Relaxed structures from a DFT study of a vacancy of C next to interstitial H in SiC (P63mc); 4H polytype, on the C site with 4 Si at 1.89 Å

They can include metastable forms, forms that only their symmetry keeps from distorting, and reference structures, such as a clean host or a free molecule. Many lattices were held, and may come from another functional. Learned potentials proposed many of the starting structures, and made any amorphous part.

A supercell with the defect (79 C, 1 H and 80 Si atoms, charge -1), relaxed in r2SCAN:
160
Lattice="-6.1558 10.6622 0 7.6948 -2.6655 -10.0772 -12.3116 -5.3311 0" pbc="T T T"
Si -3.068 -5.332 -10.074
Si -7.694 -2.666 -10.075
Si -4.612 -2.656 -10.072
Si -1.536 -2.667 -10.073
Si -6.154 0.008 -10.072
Si 3.074 -0.004 -10.075
Si -7.687 2.661 -10.074
Si 1.54 2.667 -10.075
Si -3.068 5.319 -10.075
H -5.236 2.311 -8.707
C -6.154 -5.326 -8.191
C -3.065 -5.329 -8.186
C -7.703 -2.677 -8.189
C -1.537 -2.664 -8.186
C 1.536 -2.682 -8.191
C 4.612 -2.664 -8.189
C -4.612 -2.648 -8.185
C -9.242 -0.005 -8.19
C -6.191 -0.019 -8.182
C -0.012 0.007 -8.189
C 3.067 -0.009 -8.188
C -3.146 0.109 -8.193
C -10.787 2.67 -8.192
C -7.749 2.653 -8.185
C -1.507 2.698 -8.189
C 1.543 2.664 -8.187
C -6.098 5.216 -8.192
C -3.049 5.328 -8.184
C 0.02 5.346 -8.193
Si -4.612 -6.218 -7.563
Si -3.078 -3.55 -7.561
Si 0.021 -3.604 -7.56
Si -6.154 -3.546 -7.563
Si -7.707 -0.896 -7.557
Si 1.523 -0.9 -7.562
Si 4.614 -0.889 -7.563
Si -4.64 -0.85 -7.558
Si -1.57 -0.843 -7.56
Si -9.255 1.772 -7.558
Si -0.006 1.787 -7.558
Si 3.074 1.769 -7.56
Si -3.16 1.998 -7.558
Si -7.682 4.41 -7.558
Si 1.542 4.442 -7.558
Si -1.507 4.464 -7.562
Si -3.08 7.091 -7.561
Si -0.003 7.116 -7.561
Si -6.205 1.773 -7.504
Si -4.492 4.247 -7.524
C -7.699 -6.221 -5.671
C -9.239 -3.56 -5.665
C -6.158 -3.551 -5.671
C -3.082 -3.553 -5.668
C -10.775 -0.89 -5.66
C -7.706 -0.896 -5.662
C -4.627 -0.875 -5.664
C -1.551 -0.881 -5.668
C 1.528 -0.895 -5.669
C -12.315 1.779 -5.665
C -9.246 1.772 -5.662
C -0.004 1.78 -5.661
C -10.772 4.443 -5.671
C -7.692 4.431 -5.664
C -1.532 4.45 -5.66
C -6.159 7.097 -5.668
C -3.084 7.103 -5.667
C -6.197 1.757 -5.598
C -3.078 1.797 -5.644
C -4.605 4.44 -5.628
Si -6.155 -5.33 -5.052
Si -4.619 -2.654 -5.051
Si -1.542 -2.665 -5.051
Si -7.699 -2.668 -5.044
Si -12.31 0.004 -5.035
Si -9.236 -0.001 -5.035
Si -6.175 -0.006 -5.019
Si -3.086 0.018 -5.048
Si -0.008 0.003 -5.044
Si 3.07 -0.008 -5.048
Si -10.774 2.666 -5.044
Si -7.712 2.656 -5.018
Si -4.633 2.658 -5.023
Si -1.543 2.673 -5.033
Si 1.536 2.665 -5.038
Si -9.228 5.327 -5.05
Si -6.149 5.319 -5.042
Si -3.076 5.328 -5.03
Si -4.622 7.989 -5.045
Si -1.546 7.993 -5.048
C -9.242 -5.338 -3.165
C -7.694 -2.667 -3.16
C -4.617 -2.659 -3.168
C -3.081 0.003 -3.152
C -0.003 0 -3.154
C -13.858 2.662 -3.165
C -10.769 2.665 -3.161
C -12.31 5.331 -3.17
C -9.228 5.328 -3.168
C -7.695 7.997 -3.159
C -4.62 7.992 -3.154
C -10.771 -2.665 -3.147
C -12.308 0.004 -3.144
C -9.235 -0.002 -3.143
C -6.159 -0.011 -3.133
C -7.705 2.668 -3.131
C -4.623 2.66 -3.13
C -1.535 2.671 -3.142
C -6.157 5.327 -3.149
C -3.073 5.33 -3.139
Si -10.772 -4.445 -2.52
Si -7.7 -4.446 -2.541
Si -12.308 -1.773 -2.513
Si -9.228 -1.781 -2.512
Si -6.154 -1.787 -2.516
Si -3.079 -1.776 -2.525
Si -13.849 0.89 -2.513
Si -10.769 0.894 -2.511
Si -7.695 0.887 -2.511
Si -4.62 0.883 -2.511
Si -1.541 0.891 -2.52
Si -12.314 3.547 -2.545
Si -15.391 3.551 -2.524
Si -9.238 3.56 -2.516
Si -6.16 3.552 -2.511
Si -3.08 3.552 -2.513
Si -10.76 6.226 -2.548
Si -7.694 6.218 -2.525
Si -4.617 6.215 -2.519
Si -6.156 8.884 -2.524
C -12.315 3.534 -0.678
C -13.859 6.214 -0.67
C -10.739 6.234 -0.681
C -10.77 -4.444 -0.626
C -12.304 -1.772 -0.618
C -9.219 -1.783 -0.614
C -6.149 -1.791 -0.621
C -13.849 0.891 -0.619
C -10.766 0.898 -0.614
C -7.693 0.887 -0.617
C -4.618 0.883 -0.618
C -1.538 0.891 -0.625
C -15.391 3.551 -0.629
C -9.238 3.564 -0.621
C -6.159 3.554 -0.617
C -3.078 3.552 -0.619
C -7.686 6.223 -0.629
C -4.615 6.218 -0.624
C -9.228 8.887 -0.628
C -6.152 8.887 -0.63
Si -12.282 5.327 -0.061
Si -13.847 -2.663 0
Si -7.675 -2.704 0
Si -6.157 -0.013 0
Si -3.078 -0.001 0.001
Si 0.001 0.002 -0.002
Si -10.791 2.694 -0.002
Si -7.703 2.669 0.001
Si -9.231 5.345 -0.001
Si -7.69 8 -0.004
Si -4.616 7.996 0
